Relaxed structures from a DFT study of a free-standing 1.35 nm diameter [110] nanowire of CuAl2 (I4/mcm); 84 atoms per repeat

They can include metastable forms, forms that only their symmetry keeps from distorting, and reference structures, such as a clean host or a free molecule. Many lattices were held, and may come from another functional.

A wire (56 Al and 28 Cu atoms), relaxed in PBEsol:
84
Lattice="8.4783 0 0 0 24.6 0 0 -12.3 21.3042" pbc="T F F"
Al 5.083 6.15 4.154
Al 7.634 6.15 4.154
Al 6.359 3.792 5.324
Al 6.359 8.508 5.324
Al 2.12 6.15 5.541
Cu 0.069 4.871 5.992
Cu 4.17 4.871 5.992
Cu 0.069 7.429 5.993
Cu 4.17 7.429 5.993
Cu 4.36 2.461 6.103
Cu 8.358 2.461 6.103
Cu 4.36 9.839 6.103
Cu 8.358 9.839 6.103
Al 2.12 3.439 6.59
Al 2.12 8.861 6.59
Al 6.359 6.15 6.793
Al 6.359 1.486 7.037
Al 6.359 10.814 7.037
Al 0.702 1.297 8.097
Al 3.537 1.297 8.097
Al 5.003 3.796 8.125
Al 7.715 3.796 8.125
Al 0.77 6.15 8.094
Al 3.469 6.15 8.094
Al 5.003 8.504 8.126
Al 7.715 8.504 8.126
Al 0.702 11.003 8.097
Al 3.537 11.003 8.097
Al 2.12 3.69 9.358
Al 6.359 6.15 9.437
Al 2.12 8.61 9.358
Al 6.359 1.176 9.703
Al 6.359 11.125 9.703
Cu 4.241 2.571 10.208
Cu 8.476 2.571 10.208
Cu 0.009 4.964 10.191
Cu 4.23 4.964 10.191
Cu 0.009 7.336 10.191
Cu 4.23 7.336 10.191
Cu 4.241 9.729 10.208
Cu 8.476 9.729 10.208
Cu 0.056 0.186 10.279
Cu 4.183 0.186 10.279
Cu 0.056 12.114 10.28
Cu 4.184 12.114 10.28
Al 2.12 1.337 10.948
Al 6.359 3.705 10.948
Al 2.12 6.15 10.911
Al 6.359 8.595 10.948
Al 2.12 10.963 10.948
Al 0.775 3.761 12.288
Al 3.464 3.761 12.288
Al 5.023 6.15 12.282
Al 7.694 6.15 12.282
Al 0.775 8.539 12.288
Al 3.464 8.539 12.288
Al 4.985 1.401 12.389
Al 7.732 1.401 12.389
Al 4.985 10.899 12.389
Al 7.732 10.899 12.389
Al 2.12 1.632 13.592
Al 6.359 3.825 13.65
Al 6.359 8.474 13.65
Al 2.12 10.668 13.592
Al 2.12 6.15 13.654
Cu 0.035 4.957 14.321
Cu 4.205 4.957 14.321
Cu 0.035 7.343 14.321
Cu 4.205 7.343 14.321
Cu 0.012 2.504 14.491
Cu 4.227 2.504 14.491
Cu 0.012 9.796 14.491
Cu 4.227 9.796 14.491
Al 6.359 6.15 15.231
Al 6.359 1.612 15.271
Al 2.12 3.816 15.289
Al 2.12 8.484 15.289
Al 6.359 10.688 15.271
Al 5.032 3.9 16.431
Al 7.686 3.9 16.431
Al 5.032 8.399 16.431
Al 7.686 8.399 16.431
Al 0.769 6.15 16.532
Al 3.47 6.15 16.532

A wire (56 Al and 28 Cu atoms), relaxed in r2SCAN:
84
Lattice="8.4783 0 0 0 24.6 0 0 -12.3 21.3042" pbc="T F F"
Al 5.098 6.151 4.153
Al 7.62 6.151 4.153
Al 6.359 3.804 5.322
Al 6.359 8.498 5.322
Al 2.12 6.151 5.553
Cu 0.077 4.868 5.966
Cu 4.162 4.868 5.966
Cu 0.077 7.433 5.968
Cu 4.163 7.433 5.968
Cu 4.355 2.47 6.105
Cu 8.363 2.47 6.105
Cu 4.355 9.831 6.106
Cu 8.363 9.831 6.106
Al 2.12 3.472 6.622
Al 2.12 8.829 6.622
Al 6.359 6.15 6.769
Al 6.359 1.52 7.058
Al 6.359 10.781 7.058
Al 0.698 1.341 8.104
Al 3.541 1.341 8.104
Al 5.007 3.811 8.119
Al 7.71 3.811 8.119
Al 0.756 6.15 8.083
Al 3.483 6.15 8.083
Al 5.007 8.489 8.12
Al 7.71 8.489 8.12
Al 0.699 10.96 8.104
Al 3.54 10.96 8.104
Al 2.12 3.708 9.365
Al 6.359 6.15 9.42
Al 2.12 8.592 9.365
Al 6.359 1.184 9.722
Al 6.359 11.115 9.722
Cu 4.243 2.583 10.208
Cu 8.475 2.583 10.208
Cu 0.004 4.965 10.179
Cu 4.235 4.965 10.179
Cu 0.004 7.336 10.179
Cu 4.235 7.335 10.179
Cu 4.243 9.718 10.208
Cu 8.475 9.718 10.208
Cu 0.082 0.208 10.271
Cu 4.158 0.209 10.271
Cu 0.082 12.091 10.272
Cu 4.157 12.091 10.272
Al 6.359 3.723 10.949
Al 2.12 6.15 10.884
Al 6.359 8.577 10.949
Al 2.12 1.393 10.989
Al 2.12 10.907 10.99
Al 0.771 3.767 12.283
Al 3.468 3.767 12.283
Al 5.026 6.15 12.262
Al 7.691 6.15 12.262
Al 0.771 8.533 12.283
Al 3.468 8.533 12.283
Al 4.986 1.446 12.387
Al 7.731 1.446 12.387
Al 4.986 10.853 12.388
Al 7.731 10.853 12.388
Al 2.12 1.658 13.611
Al 2.12 6.149 13.623
Al 2.12 10.642 13.612
Al 6.359 3.8 13.661
Al 6.359 8.499 13.662
Cu 0.027 4.954 14.301
Cu 4.212 4.954 14.301
Cu 0.027 7.344 14.301
Cu 4.212 7.344 14.301
Cu 0.01 2.495 14.519
Cu 4.229 2.495 14.519
Cu 0.01 9.804 14.52
Cu 4.229 9.804 14.52
Al 6.359 6.15 15.203
Al 2.12 3.853 15.256
Al 2.12 8.446 15.256
Al 6.359 1.661 15.365
Al 6.359 10.638 15.367
Al 5.038 3.932 16.421
Al 7.68 3.932 16.421
Al 5.038 8.367 16.421
Al 7.68 8.366 16.421
Al 0.768 6.149 16.51
Al 3.471 6.149 16.51
